Relaxed structures from a DFT study of these cases:
- C on O's site with added F near the interface of amorphous HfO2 on amorphous In2O3
- C on O's site near the interface of amorphous HfO2 on amorphous In2O3

They can include metastable forms and reference structures, such as a clean host or a free molecule. Learned potentials proposed many of the starting structures, and made any amorphous part.

A periodic cell (CHf40In52O157, charge +4), relaxed in HSE06:
250
Lattice="11 0 0 0 11 0 0 0 26.2338" pbc="T T T"
O 10.858 9.392 0.018
O 9.466 6.873 0.2
Hf 7.762 8.038 0.261
O 5.777 9.399 0.311
O 10.928 4.426 0.375
Hf 5.816 5.28 0.372
In 2.03 5.411 0.353
O 4.076 6.252 0.381
O 1.065 0.775 0.611
In 9.736 0.089 0.654
O 7.716 0.923 0.745
In 4.145 8.2 1.004
O 2.679 3.507 1.089
O 2.479 9.475 1.167
In 5.836 0.22 1.511
In 0.703 2.764 1.616
O 6.763 6.877 1.576
O 8.528 9.423 1.567
O 3.848 1.138 1.68
In 0.589 8.402 1.763
In 10.117 5.56 1.955
O 1.765 6.69 2.034
O 9.908 1.678 2.053
In 7.993 2.736 2.079
O 5.496 4.556 2.224
In 2.181 0.144 2.521
O 6.152 1.936 2.685
In 4.23 2.975 2.815
O 8.438 4.67 2.751
O 0.461 4.372 3.028
O 10.209 7.356 2.981
O 4.427 7.659 3.058
O 0.534 9.948 3.201
In 6.805 5.827 3.341
O 1.371 1.84 3.485
In 7.903 9.174 3.478
O 6.007 10.186 3.452
In 2.901 6.378 3.679
In 10.222 1.194 4.113
O 8.298 2.168 4.141
O 3.3 4.47 4.347
O 7.836 7.384 4.429
O 3.041 10.479 4.514
In 4.567 9.027 4.625
In 6.549 1.038 4.675
O 4.513 2.13 4.739
In 1.285 3.661 4.803
O 8.418 10.623 4.835
In 10.187 6.826 4.932
O 6.426 5.061 5.235
In 1.233 9.542 5.19
O 2.601 7.769 5.275
O 10.447 2.881 5.484
In 8.45 3.589 5.674
O 0.017 0.207 5.758
O 0.797 5.638 5.775
In 4.906 3.846 5.966
In 3.416 0.987 6.094
O 8.997 5.59 6.089
O 10.671 8.471 6.063
O 5.429 8.038 6.196
O 6.779 2.546 6.308
In 7.103 6.734 6.355
O 5.543 10.989 6.41
O 1.876 2.514 6.589
In 9.325 9.989 6.583
In 2.436 6.502 6.992
In 10.977 1.792 7.31
O 4.149 5.297 7.354
O 7.924 8.526 7.375
O 4.336 2.407 7.532
In 10.512 5.104 7.52
O 1.645 9.997 7.55
In 5.956 9.369 7.739
C 2.716 10.675 7.74
O 9.409 3.347 7.777
In 6.16 1.486 7.969
O 9.724 0.319 8.132
O 1.47 4.87 8.254
O 7.28 5.776 8.406
In 2.805 3.345 8.516
O 10.342 6.91 8.586
O 2.007 7.469 8.757
O 3.271 10.802 8.856
In 0.489 8.848 8.988
O 6.824 10.837 9.041
In 5.307 5.706 9.146
In 8.411 7.458 9.141
O 5.395 7.925 9.13
O 1.25 2.107 9.397
O 6.512 2.944 9.365
In 8.377 3.821 9.567
In 0.988 6.004 9.947
O 9.592 9.171 9.856
In 8.695 0.113 9.991
O 4.024 4.246 10.069
O 10.241 4.66 10.128
In 2.145 0.64 10.627
O 9.247 2.014 10.694
O 1.178 9.891 10.718
In 5.393 2.819 11.12
In 0.159 3.014 11.059
O 7.685 7.596 11.085
In 5.172 8.136 11.13
O 5.513 6.078 11.333
O 3.728 1.57 11.447
O 3.197 7.388 11.38
O 7.473 4.268 11.477
O 0.214 7.208 11.461
O 1.577 4.786 11.616
In 9.444 8.39 11.913
In 3.59 5.422 11.98
O 6.629 1.42 12.079
O 8.599 10.376 12.133
In 1.701 8.526 12.177
O 1.074 1.619 12.448
In 8.251 2.693 12.536
In 7.357 6.05 12.517
O 10.188 3.68 12.936
In 10.929 5.595 12.897
O 5.582 8.971 12.941
O 4.546 3.732 12.982
In 6.703 10.667 13.106
In 2.928 2.389 13.242
O 9.22 6.787 13.33
O 10.961 9.017 13.38
O 3.006 9.179 13.6
In 9.933 10.762 13.763
O 9.168 1.618 14.074
O 3.837 6.096 14.083
O 1.597 3.829 14.235
O 7.112 3.384 14.299
O 6.519 6.012 14.416
Hf 0.034 2.643 14.617
O 3.625 1.041 14.653
O 0.669 6.379 14.693
Hf 4.376 8.114 14.704
Hf 5.384 4.315 14.831
O 8.759 9.269 14.763
In 2.165 10.518 14.891
O 0.412 0.582 15.042
O 6.82 0.367 15.098
Hf 10.376 7.967 15.255
Hf 2.355 5.48 15.478
O 6.117 8.421 15.571
Hf 7.885 2.186 15.742
O 9.639 3.584 15.736
O 1.127 8.865 15.727
O 3.575 3.866 15.873
O 3.779 9.752 16.123
O 9.11 6.469 16.221
Hf 4.872 0.638 16.27
Hf 7.069 6.843 16.345
O 3.277 7.188 16.258
O 5.856 2.561 16.375
Hf 8.014 9.997 16.525
O 9.123 0.739 16.594
O 0.881 2.414 16.592
O 5.7 5.336 16.652
O 9.914 9.141 16.989
Hf 9.31 4.74 17.345
O 1.724 5.038 17.345
Hf 2.265 8.556 17.371
Hf 0.045 0.819 17.479
O 6.248 10.757 17.486
O 7.999 3.207 17.57
O 3.578 1.159 17.661
Hf 2.53 3.12 17.664
O 7.499 8.351 17.656
O 1.394 10.391 17.929
Hf 6.196 3.987 18.029
O 0.693 7.444 18.085
O 7.573 5.627 18.231
O 4.347 3.461 18.553
O 10.581 4.457 18.788
O 8.493 10.252 18.861
O 1.44 1.678 18.971
Hf 10.069 8.599 18.959
O 10.012 1.565 19.066
Hf 6.539 9.66 19.14
O 3.135 9.05 19.191
Hf 1.204 5.807 19.333
Hf 2.877 0.142 19.423
O 5.774 7.865 19.444
O 2.094 3.884 19.631
O 3.12 6.269 19.568
O 8.983 7.236 19.874
O 4.938 10.728 19.914
O 6.103 4.428 20.089
Hf 0.19 2.928 20.16
Hf 7.092 6.391 20.21
O 10.53 9.958 20.34
Hf 8.915 0.545 20.473
Hf 4.074 3.651 20.534
Hf 3.983 7.665 20.523
O 0.423 7.468 20.565
O 7.203 1.778 20.652
O 3.64 1.685 20.811
O 7.169 10.226 21.085
O 0.261 4.906 21.179
O 8.401 5.105 21.238
O 1.933 10.724 21.254
O 9.58 2.426 21.397
Hf 5.617 0.753 21.542
O 5.427 6.593 21.469
Hf 9.857 6.508 21.809
Hf 0.84 9.079 21.785
Hf 7.43 3.482 21.866
O 1.086 2.437 21.993
O 3.167 4.661 21.988
O 7.76 7.543 22.011
O 2.735 8.073 22.058
O 5.359 2.832 22.161
O 9.298 0.075 22.425
O 9.998 8.461 22.645
Hf 2.504 1.072 22.821
O 4.264 10.916 22.762
Hf 8.042 9.493 22.918
Hf 1.309 4.406 22.977
O 6.432 4.776 23.207
O 0.699 6.458 23.167
Hf 10.232 1.716 23.318
Hf 6.362 6.812 23.358
O 6.785 0.318 23.574
O 8.245 2.837 23.591
Hf 4.422 4.352 23.632
O 6.138 8.847 23.632
O 3 2.78 23.846
O 9.285 6.156 23.823
O 4.443 6.43 23.828
O 0.846 0.54 23.852
O 1.118 8.977 23.881
O 10.807 3.573 24.01
Hf 2.575 7.29 24.012
O 2.482 5.162 24.498
Hf 5.038 10.305 24.566
Hf 10.462 7.729 24.688
O 8.61 8.877 24.801
O 3.172 0.41 24.896
O 3.477 8.878 25.032
O 9.348 1.087 25.061
Hf 7.402 1.732 25.116
In 9.317 4.561 25.144
O 6.798 6.569 25.341
O 4.98 3.785 25.504
Hf 1.687 10.196 25.492
O 5.499 1.044 25.666
O 1.236 7.198 25.68
In 3.601 2.165 25.952
O 7.724 3.655 26.213

A periodic cell (Hf40In52O158), relaxed in r2SCAN:
250
Lattice="11 0 0 0 11 0 0 0 26.2338" pbc="T T T"
O 9.417 6.816 0.117
Hf 7.747 8.008 0.239
O 5.747 9.412 0.245
O 10.931 4.412 0.359
Hf 5.761 5.245 0.359
In 2.019 5.395 0.397
O 4.02 6.254 0.373
In 9.688 0.045 0.607
O 1.072 0.691 0.609
O 7.672 0.921 0.692
O 2.64 3.47 1.101
In 4.309 8.124 1.217
O 2.541 9.38 1.168
In 5.819 0.21 1.493
O 8.466 9.44 1.483
In 0.666 2.648 1.565
O 6.494 7.066 1.589
O 3.837 1.109 1.693
In 0.616 8.33 1.753
O 9.842 1.595 2.029
In 10.205 5.527 2.024
In 7.99 2.79 2.054
O 5.487 4.514 2.185
O 1.502 6.464 2.197
O 8.288 4.831 2.43
In 2.228 0.044 2.593
O 6.176 1.919 2.677
O 9.98 7.449 2.825
In 4.207 2.959 2.865
O 0.181 4.044 3.059
O 4.153 7.523 3.232
In 6.705 5.887 3.323
O 0.653 9.777 3.271
In 7.847 9.199 3.411
O 5.904 10.085 3.377
O 1.345 1.73 3.463
In 10.179 1.216 4.126
In 2.516 6.367 4.079
O 8.326 2.38 4.151
O 3.26 4.393 4.352
O 7.739 7.452 4.46
O 3.054 10.532 4.635
In 6.613 1.143 4.674
In 4.508 8.992 4.674
O 8.425 10.733 4.668
O 4.582 2.098 4.787
In 1.313 3.515 4.777
In 10.007 6.997 4.819
O 6.302 5.182 5.204
O 0.729 5.699 5.272
In 1.226 9.55 5.346
O 10.528 2.787 5.602
O 2.625 7.892 5.612
O 10.947 0.163 5.769
In 8.608 3.612 5.85
In 4.91 3.846 5.985
O 9 5.667 6.073
O 10.546 8.509 6.119
In 3.564 0.889 6.268
O 5.294 7.991 6.321
O 5.817 0.075 6.391
O 6.831 2.734 6.368
In 7.041 6.732 6.425
O 1.998 2.39 6.599
In 9.183 10.085 6.558
In 10.818 5.317 7.215
O 7.807 8.59 7.385
O 3.463 9.988 7.423
In 0.043 1.657 7.453
O 4.391 5.25 7.538
In 3.524 7.28 7.535
O 4.441 2.309 7.646
O 9.03 0.717 7.883
O 9.718 3.575 7.859
In 5.826 9.508 7.859
In 6.436 1.518 7.985
O 1.64 5.06 8.143
O 0.982 10.858 8.218
In 2.844 3.438 8.422
O 7.489 5.729 8.439
O 10.511 6.957 8.556
O 3.939 10.534 8.744
In 0.582 8.973 8.941
In 8.545 7.491 9.042
O 5.218 7.792 8.96
O 2.2 7.659 9.108
In 5.66 5.096 9.266
O 6.681 10.882 9.303
O 1.308 2.293 9.443
O 6.61 3.044 9.452
In 8.62 3.93 9.597
O 9.624 9.258 9.74
In 2.306 0.426 9.84
In 1.028 6.012 9.894
In 8.665 0.167 9.953
O 4.059 3.954 10.151
O 10.342 4.805 10.478
O 9.342 2.038 10.707
O 1.217 9.985 10.85
O 7.722 7.651 10.985
In 5.371 8.057 10.958
In 5.295 2.355 11.083
In 0.266 2.989 11.145
O 5.598 5.952 11.228
O 3.516 1.281 11.359
O 7.705 4.356 11.478
O 0.369 7.275 11.471
O 1.676 4.769 11.618
In 9.564 8.439 11.807
In 3.698 5.225 11.907
O 3.571 7.384 11.998
O 6.714 1.274 12.147
O 8.787 10.414 12.065
In 1.873 8.588 12.163
In 8.246 2.705 12.547
In 7.419 6.1 12.48
O 0.807 1.57 12.769
In 10.906 5.599 12.772
O 5.771 8.863 12.815
O 4.567 3.45 12.948
O 10.189 3.689 13.022
In 2.861 2.192 13.165
In 10.385 0.04 13.306
O 9.249 6.894 13.278
In 6.998 10.476 13.254
O 0.006 9.077 13.388
O 3.082 9.18 13.75
O 9.154 1.564 14.095
O 3.811 5.718 14.053
O 1.627 3.745 14.229
Hf 4.454 7.757 14.204
O 7.114 3.468 14.304
O 6.307 6.134 14.25
O 3.623 1.006 14.689
Hf 0.028 2.655 14.669
O 0.59 6.345 14.668
O 8.575 9.268 14.719
Hf 5.276 4.24 14.793
In 2.17 10.475 15.012
Hf 10.288 8.016 15.148
O 6.796 0.405 15.153
O 0.402 0.556 15.203
Hf 2.27 5.439 15.445
O 5.807 8.398 15.468
Hf 7.866 2.222 15.732
O 9.596 3.633 15.748
O 1.062 8.823 15.761
O 3.532 3.815 15.93
O 3.227 7.202 16.007
O 8.988 6.506 16.114
Hf 6.947 6.943 16.224
Hf 4.833 0.634 16.322
O 5.827 2.602 16.37
O 3.587 9.966 16.549
Hf 8.041 10.078 16.505
O 5.684 5.362 16.552
O 9.098 0.814 16.664
O 0.834 2.487 16.653
O 9.835 9.087 16.95
Hf 9.254 4.826 17.31
Hf 2.313 8.499 17.296
O 1.726 5.085 17.358
Hf 0.028 0.824 17.467
O 7.314 8.428 17.529
O 6.272 10.861 17.529
O 7.972 3.267 17.574
O 3.581 1.282 17.746
Hf 2.516 3.131 17.673
Hf 6.165 4.055 17.984
O 0.683 7.416 18.098
O 1.208 10.286 18.056
O 7.507 5.705 18.2
O 4.316 3.611 18.548
O 10.534 4.494 18.768
Hf 10.169 8.652 18.942
O 8.507 10.211 18.856
O 1.393 1.644 18.99
O 9.962 1.577 19.061
Hf 6.522 9.657 19.101
O 3.058 8.976 19.221
Hf 1.182 5.815 19.326
Hf 2.822 0.096 19.371
O 5.747 7.864 19.44
O 2.049 3.871 19.638
O 3.123 6.217 19.61
O 8.998 7.293 19.804
O 4.881 10.678 19.891
Hf 0.145 2.938 20.128
O 6.119 4.433 20.081
Hf 7.09 6.411 20.176
O 10.502 9.988 20.408
Hf 8.887 0.536 20.452
Hf 4.05 3.672 20.521
Hf 3.964 7.654 20.534
O 7.164 1.767 20.615
O 0.437 7.498 20.589
O 3.63 1.693 20.758
O 7.129 10.222 21.057
O 0.233 4.932 21.177
O 8.399 5.127 21.208
O 1.943 10.719 21.241
O 9.534 2.459 21.369
Hf 5.556 0.752 21.489
O 5.434 6.573 21.47
Hf 7.42 3.478 21.811
Hf 9.836 6.539 21.787
Hf 0.839 9.098 21.808
O 1.044 2.445 21.978
O 3.134 4.667 21.988
O 7.753 7.567 21.963
O 5.33 2.833 22.14
O 2.733 8.047 22.09
O 9.234 0.107 22.42
O 9.981 8.491 22.655
O 4.237 10.929 22.745
Hf 2.46 1.066 22.817
Hf 7.995 9.511 22.898
Hf 1.269 4.412 22.98
O 6.428 4.746 23.199
O 0.643 6.451 23.211
Hf 10.193 1.737 23.294
Hf 6.399 6.777 23.344
O 8.196 2.785 23.523
O 6.764 0.273 23.568
Hf 4.405 4.341 23.612
O 6.1 8.809 23.601
O 0.797 0.519 23.801
O 2.964 2.774 23.834
O 9.193 6.186 23.768
O 4.461 6.408 23.833
O 1.111 8.956 23.891
O 10.739 3.607 23.992
Hf 2.589 7.273 24.042
O 2.459 5.155 24.501
Hf 5.011 10.279 24.556
Hf 10.44 7.735 24.675
O 8.558 8.881 24.79
O 3.123 0.39 24.881
O 9.337 1.105 25.042
O 3.471 8.872 24.971
Hf 7.366 1.73 25.081
In 9.284 4.645 25.193
O 6.796 6.518 25.35
O 4.913 3.79 25.497
Hf 1.719 10.113 25.53
O 5.447 1.064 25.619
O 1.229 7.209 25.727
In 3.557 2.137 25.962
O 7.657 3.638 26.126
O 10.838 9.352 26.23

A periodic cell (CFHf40In52O157, charge +3), relaxed in r2SCAN:
251
Lattice="11 0 0 0 11 0 0 0 26.2338" pbc="T T T"
O 10.952 9.525 0.035
Hf 5.446 5.579 0.125
Hf 7.733 8.26 0.175
O 5.885 9.584 0.246
O 9.52 7.196 0.271
O 3.82 6.602 0.539
In 9.798 0.222 0.593
O 1.116 0.862 0.554
O 7.719 0.95 0.758
O 10.779 4.686 0.801
In 1.798 5.794 0.777
O 2.662 3.761 0.88
O 2.881 9.796 1.123
In 0.804 2.846 1.28
In 5.714 0.451 1.364
In 4.374 8.4 1.446
O 3.789 1.414 1.572
O 8.737 9.441 1.654
O 9.944 1.995 1.814
O 6.532 7.519 1.76
In 10.727 8.447 1.929
In 7.954 2.902 1.959
O 5.526 4.784 1.957
O 1.536 7.471 2.159
In 2.203 0.218 2.469
O 6.096 2.171 2.62
In 4.192 3.219 2.592
O 1.308 4.969 2.92
In 10.23 5.271 2.948
O 8.219 4.744 3.046
O 0.266 10.276 3.134
In 7.411 9.164 3.223
O 5.607 10.264 3.211
O 1.436 2.053 3.261
In 6.451 6.048 3.347
O 4.287 7.518 3.424
O 9.972 7.27 3.571
In 10.354 1.478 3.82
In 2.363 6.587 3.856
O 8.325 2.045 4.028
O 3.585 4.496 4.184
In 6.455 1.02 4.439
O 10.471 3.606 4.468
O 7.134 7.629 4.529
O 2.831 10.566 4.472
O 4.455 1.949 4.696
In 1.597 3.691 4.676
O 7.91 10.467 4.789
In 4.357 9.013 4.91
In 0.948 9.69 5.071
In 8.425 3.731 5.311
O 6.516 5.053 5.269
O 2.314 8.079 5.421
In 8.99 7.391 5.46
O 10.742 0.569 5.64
In 4.951 3.733 5.644
O 1.426 5.557 5.759
In 3.347 0.862 6.095
O 6.736 2.485 6.139
O 9.194 5.486 6.141
O 10.349 8.849 6.251
O 5.178 10.52 6.342
O 1.936 2.589 6.525
In 9.054 10.584 6.465
O 4.754 7.648 6.562
In 2.898 6.609 6.994
F 1.789 10.717 7.036
In 6.23 6.192 7.062
In 10.879 4.981 7.228
O 7.745 7.829 7.218
O 9.724 3.027 7.326
O 4.38 4.875 7.284
In 0.286 1.577 7.486
In 6.127 1.297 7.68
O 4.112 1.67 7.904
In 6.014 9.139 7.892
O 7.577 10.819 7.903
O 1.852 5.243 8.329
O 10.294 10.881 8.332
In 3.011 3.414 8.44
In 10.873 8.808 8.351
O 10.437 6.721 8.481
O 1.973 8.347 8.503
O 7.397 5.012 8.554
O 3.941 9.327 8.804
C 2.724 9.344 8.947
O 5.993 7.333 9.038
In 8.283 6.987 9.147
In 8.666 3.329 9.231
O 1.396 2.015 9.331
O 6.6 2.263 9.481
O 10.498 4.275 9.627
O 9.368 8.785 9.776
In 8.588 10.735 9.945
In 5.974 4.403 10.044
In 0.827 5.896 9.989
O 6.366 10.006 10.036
In 2.077 0.165 10.069
O 3.995 3.951 10.169
O 9.321 1.696 10.538
In 5.574 0.802 10.765
In 0.281 2.901 11.046
In 5.549 7.864 11.013
O 7.758 4.096 11.181
O 7.796 7.17 11.18
O 3.617 0.882 11.257
O 3.344 7.305 11.261
O 0.882 10.139 11.391
O 0.313 7.084 11.549
O 1.549 4.656 11.571
O 5.608 5.776 11.611
In 3.58 5.214 11.923
In 9.497 8.137 11.97
O 8.858 10.17 12.081
In 1.819 8.421 12.206
O 6.737 0.984 12.398
In 8.234 2.469 12.397
O 1.072 1.707 12.63
O 10.135 3.58 12.74
In 7.516 5.644 12.714
O 5.803 8.712 12.915
In 3.137 1.995 12.989
In 10.652 10.927 13.016
O 4.449 3.519 13.06
In 0.057 5.414 13.141
O 9.286 6.543 13.401
O 10.937 8.873 13.496
In 7.197 10.183 13.464
O 3.138 8.928 13.694
O 9.28 1.457 13.939
O 3.789 5.848 14.028
O 7.203 3.574 14.101
O 1.382 4.028 14.292
O 6.337 6.175 14.394
Hf 4.649 7.731 14.421
O 3.787 0.879 14.586
Hf 0.1 2.541 14.581
Hf 5.28 4.256 14.799
O 0.691 6.5 14.826
O 0.576 0.482 14.898
O 8.54 9.089 14.899
In 2.332 10.377 14.936
O 6.926 0.389 15.202
Hf 10.428 8.08 15.331
Hf 2.33 5.511 15.538
Hf 7.954 2.249 15.585
O 9.681 3.618 15.609
O 5.931 8.431 15.696
O 3.524 3.829 15.89
O 1.208 8.883 15.851
O 5.896 2.647 16.211
O 9.154 6.529 16.244
O 3.361 7.194 16.17
Hf 4.926 0.626 16.314
Hf 7.109 6.957 16.362
O 3.722 9.943 16.502
O 9.206 0.899 16.579
O 0.92 2.331 16.552
O 5.747 5.382 16.614
Hf 8.12 10.151 16.613
O 10.029 9.364 17.041
Hf 9.376 4.762 17.262
O 8.027 3.26 17.441
O 1.726 5.051 17.394
Hf 2.443 8.543 17.403
Hf 0.084 0.761 17.506
O 6.326 10.852 17.559
O 3.658 1.283 17.706
Hf 2.55 3.111 17.66
O 7.538 8.432 17.676
Hf 6.248 4.059 17.979
O 0.746 7.464 18.122
O 1.397 10.327 18.11
O 7.635 5.678 18.218
O 4.378 3.593 18.506
O 10.589 4.479 18.776
O 8.541 10.319 18.889
O 1.464 1.688 18.971
Hf 10.217 8.675 18.997
O 10.055 1.592 19.064
Hf 6.583 9.694 19.171
O 3.201 9.016 19.312
Hf 2.919 0.151 19.405
Hf 1.231 5.843 19.353
O 5.824 7.884 19.523
O 2.114 3.896 19.644
O 3.183 6.247 19.598
O 9.087 7.289 19.858
O 4.973 10.789 19.888
Hf 0.221 2.979 20.143
O 6.163 4.515 20.058
Hf 7.177 6.444 20.189
O 10.562 10.019 20.42
Hf 8.942 0.62 20.472
Hf 4.089 3.739 20.484
O 7.227 1.838 20.598
O 0.509 7.553 20.619
Hf 4.037 7.627 20.608
O 3.666 1.76 20.782
O 7.186 10.294 21.092
O 0.295 4.992 21.174
O 8.444 5.208 21.304
O 1.999 10.765 21.258
O 9.587 2.551 21.36
Hf 5.615 0.842 21.497
O 5.524 6.603 21.617
Hf 7.488 3.53 21.822
Hf 9.908 6.614 21.84
Hf 0.919 9.143 21.838
O 1.069 2.531 22.031
O 3.202 4.778 21.956
O 7.847 7.668 21.972
O 5.394 2.93 22.109
O 2.811 8.024 22.158
O 9.315 0.206 22.429
O 10.053 8.586 22.691
O 4.306 10.962 22.724
Hf 2.505 1.115 22.812
Hf 8.072 9.615 22.908
Hf 1.324 4.514 23.025
O 0.593 6.492 23.234
Hf 10.263 1.851 23.304
O 6.547 4.768 23.274
Hf 6.651 6.781 23.402
O 8.257 2.797 23.501
Hf 4.484 4.435 23.539
O 6.821 0.337 23.557
O 6.248 8.815 23.727
O 0.843 0.603 23.805
O 3.042 2.865 23.776
O 9.117 6.352 23.894
O 1.214 9.022 23.919
Hf 2.696 7.321 24.132
O 10.817 3.72 24.158
O 4.715 6.41 24.178
O 2.563 5.26 24.446
Hf 5.089 10.341 24.527
Hf 10.503 7.91 24.716
O 3.18 0.477 24.834
O 8.672 9.14 24.84
O 9.393 1.176 25.041
O 3.578 8.952 24.975
Hf 7.461 1.812 25.073
In 9.394 4.855 25.379
O 4.982 3.893 25.457
O 6.961 6.605 25.519
O 5.502 1.192 25.565
O 1.252 7.263 25.646
Hf 1.842 10.169 25.569
In 3.577 2.297 25.807
O 7.873 3.634 26.158

A periodic cell (CFHf40In52O157, charge +4, net moment 1 μB), relaxed in r2SCAN:
251
Lattice="11 0 0 0 11 0 0 0 26.2338" pbc="T T T"
O 10.898 9.474 0.022
Hf 7.756 8.101 0.191
Hf 5.764 5.358 0.334
O 9.566 7.132 0.264
O 5.883 9.437 0.31
In 1.907 5.563 0.386
O 0.019 4.534 0.49
O 4.007 6.284 0.514
In 9.805 0.196 0.575
O 1.116 0.776 0.569
O 7.75 0.9 0.721
O 2.76 3.609 0.987
In 4.296 8.227 1.137
O 2.672 9.523 1.175
In 0.815 2.791 1.299
In 5.793 0.308 1.405
O 3.846 1.213 1.599
O 6.697 7.053 1.625
O 8.691 9.368 1.661
O 9.962 1.93 1.844
In 10.704 8.349 1.872
In 8.004 2.857 2.022
O 1.486 7.107 1.986
O 5.654 4.539 2.146
In 2.197 0.124 2.44
O 6.178 1.994 2.625
In 4.25 3.02 2.697
O 1.189 4.984 2.919
O 8.354 4.662 3.119
O 0.28 10.189 3.128
O 4.352 7.503 3.186
O 1.488 1.997 3.255
In 7.539 9.139 3.331
O 5.708 10.195 3.344
In 6.609 5.895 3.425
In 10.253 5.338 3.602
In 2.605 6.402 3.678
O 10.017 7.432 3.66
In 10.392 1.375 3.845
O 8.372 1.973 4.062
O 3.595 4.453 4.231
O 2.875 10.533 4.439
In 6.528 0.971 4.503
O 7.153 7.558 4.525
O 10.549 3.412 4.61
O 4.517 1.954 4.667
In 1.651 3.598 4.699
In 4.357 8.974 4.704
O 7.94 10.383 4.966
O 2.328 7.946 5.131
In 0.969 9.608 5.064
O 6.57 4.963 5.39
In 8.453 3.591 5.45
In 9.01 7.502 5.568
O 10.719 0.532 5.7
O 1.341 5.479 5.684
In 5.001 3.63 5.845
O 9.417 5.492 5.756
In 3.363 0.875 6.065
O 6.827 2.354 6.208
O 4.681 7.735 6.424
O 10.43 8.881 6.367
O 1.949 2.513 6.51
O 5.1 10.643 6.584
In 9.063 10.564 6.656
In 2.864 6.489 6.768
F 1.876 10.604 6.921
In 6.204 6.344 7.032
In 10.85 5.04 7.229
O 7.784 7.779 7.205
O 4.381 5.04 7.263
O 9.697 3.129 7.382
In 0.306 1.641 7.476
O 4.31 2.144 7.572
In 6.175 1.22 7.812
O 2.122 8.015 8.145
In 5.059 9.147 8.111
O 7.753 10.967 8.228
O 1.789 5.184 8.262
O 10.436 6.782 8.446
In 0.076 8.861 8.435
O 10.481 10.961 8.406
In 3.023 3.495 8.516
O 7.397 5.149 8.576
C 2.852 8.966 8.657
O 5.87 7.444 9.031
In 8.234 7.19 9.14
O 1.422 2.148 9.348
In 8.612 3.479 9.283
O 2.158 9.769 9.34
O 6.533 2.398 9.55
O 10.437 4.421 9.701
O 9.471 8.882 9.76
In 0.878 5.97 9.932
O 5.439 10.091 10.022
In 8.969 10.926 9.974
In 5.952 4.595 10.054
O 3.978 4.186 10.194
In 1.966 0.568 10.618
O 9.368 1.901 10.599
In 5.494 0.994 10.87
In 0.233 3.073 11.076
In 5.422 8.067 11.071
O 7.723 4.259 11.249
O 3.258 7.425 11.154
O 7.738 7.421 11.164
O 0.714 10.222 11.429
O 3.604 1.351 11.481
O 0.315 7.168 11.473
O 1.562 4.78 11.596
O 5.604 5.988 11.622
In 9.532 8.245 11.906
In 3.599 5.433 11.983
O 8.846 10.256 12.036
In 1.785 8.521 12.168
O 6.809 1.022 12.367
In 8.201 2.608 12.436
O 1.038 1.725 12.53
In 7.486 5.89 12.684
O 10.142 3.695 12.829
O 4.492 3.785 13.113
In 0.062 5.534 13.076
O 5.759 8.773 13.055
In 10.553 10.965 13.116
In 2.987 2.432 13.263
O 9.31 6.689 13.37
In 7.197 10.229 13.438
O 10.961 8.9 13.468
O 3.1 9.146 13.595
O 9.265 1.534 13.936
O 3.819 6.178 14.072
O 7.184 3.502 14.151
O 1.538 3.934 14.22
O 6.542 6.093 14.532
Hf 0.051 2.62 14.593
O 3.674 1.078 14.657
Hf 4.507 8.107 14.708
Hf 5.394 4.338 14.848
O 0.7 6.452 14.811
O 8.646 9.235 14.803
O 0.506 0.565 14.927
In 2.273 10.509 14.926
O 6.895 0.418 15.186
Hf 10.422 8.095 15.279
Hf 2.394 5.551 15.526
Hf 7.939 2.251 15.622
O 9.673 3.654 15.629
O 1.226 8.872 15.745
O 6.149 8.481 15.79
O 3.563 3.895 15.883
O 3.884 9.786 16.117
Hf 4.936 0.655 16.251
O 5.902 2.655 16.263
O 9.185 6.542 16.26
O 3.361 7.201 16.318
Hf 7.135 6.901 16.432
O 9.171 0.897 16.568
O 0.896 2.387 16.555
Hf 8.095 10.14 16.564
O 5.711 5.397 16.713
O 10.087 9.48 16.967
Hf 9.383 4.768 17.292
O 1.714 5.065 17.363
Hf 2.304 8.545 17.403
Hf 0.071 0.769 17.457
O 8.04 3.26 17.47
O 6.272 10.768 17.521
Hf 2.549 3.14 17.648
O 3.675 1.223 17.66
O 7.83 8.405 17.744
O 1.567 10.455 17.851
Hf 6.244 4.025 18.016
O 0.656 7.507 18.091
O 7.653 5.649 18.245
O 4.375 3.523 18.527
O 10.598 4.472 18.788
O 8.497 10.396 18.847
Hf 9.968 8.644 18.867
O 1.483 1.701 18.95
O 10.073 1.578 19.056
O 3.167 9.076 19.216
Hf 6.581 9.69 19.157
Hf 2.932 0.18 19.383
Hf 1.202 5.847 19.35
O 5.839 7.855 19.352
O 3.135 6.305 19.537
O 2.12 3.916 19.635
O 9.052 7.228 19.91
O 4.971 10.735 19.919
Hf 0.232 2.955 20.138
O 6.143 4.472 20.086
Hf 7.155 6.414 20.201
O 10.541 9.943 20.263
Hf 8.939 0.62 20.457
Hf 4.093 3.691 20.509
Hf 4.034 7.686 20.487
O 7.214 1.814 20.604
O 0.495 7.458 20.607
O 3.687 1.726 20.775
O 7.197 10.256 21.085
O 0.287 4.933 21.184
O 1.948 10.775 21.22
O 8.441 5.154 21.283
O 9.586 2.509 21.36
Hf 5.628 0.803 21.526
O 5.492 6.664 21.479
Hf 0.878 9.112 21.727
Hf 7.466 3.511 21.835
Hf 9.912 6.547 21.831
O 1.098 2.482 22
O 3.206 4.727 21.982
O 7.825 7.604 22.012
O 2.808 8.094 22.032
O 5.385 2.872 22.155
O 9.346 0.136 22.396
O 10.05 8.534 22.643
O 4.282 10.933 22.74
Hf 2.478 1.066 22.827
Hf 8.085 9.558 22.897
Hf 1.334 4.451 22.991
O 6.479 4.801 23.2
O 0.718 6.487 23.18
Hf 10.256 1.809 23.289
Hf 6.46 6.823 23.344
O 6.815 0.347 23.547
O 8.237 2.826 23.537
Hf 4.471 4.384 23.6
O 6.198 8.852 23.662
O 0.829 0.609 23.843
O 3.038 2.802 23.819
O 1.21 9.045 23.828
O 9.302 6.27 23.907
O 4.544 6.441 23.901
O 10.808 3.665 24.044
Hf 2.654 7.313 23.97
O 2.517 5.209 24.508
Hf 5.065 10.321 24.515
Hf 10.515 7.856 24.672
O 8.646 9.023 24.809
O 3.168 0.388 24.882
O 9.375 1.174 25.03
O 3.586 8.864 25.01
Hf 7.436 1.788 25.076
In 9.45 4.749 25.35
O 6.9 6.575 25.371
O 5.049 3.829 25.482
O 5.514 1.094 25.605
O 1.328 7.347 25.612
Hf 1.8 10.067 25.558
In 3.619 2.204 25.856
O 7.802 3.704 26.231
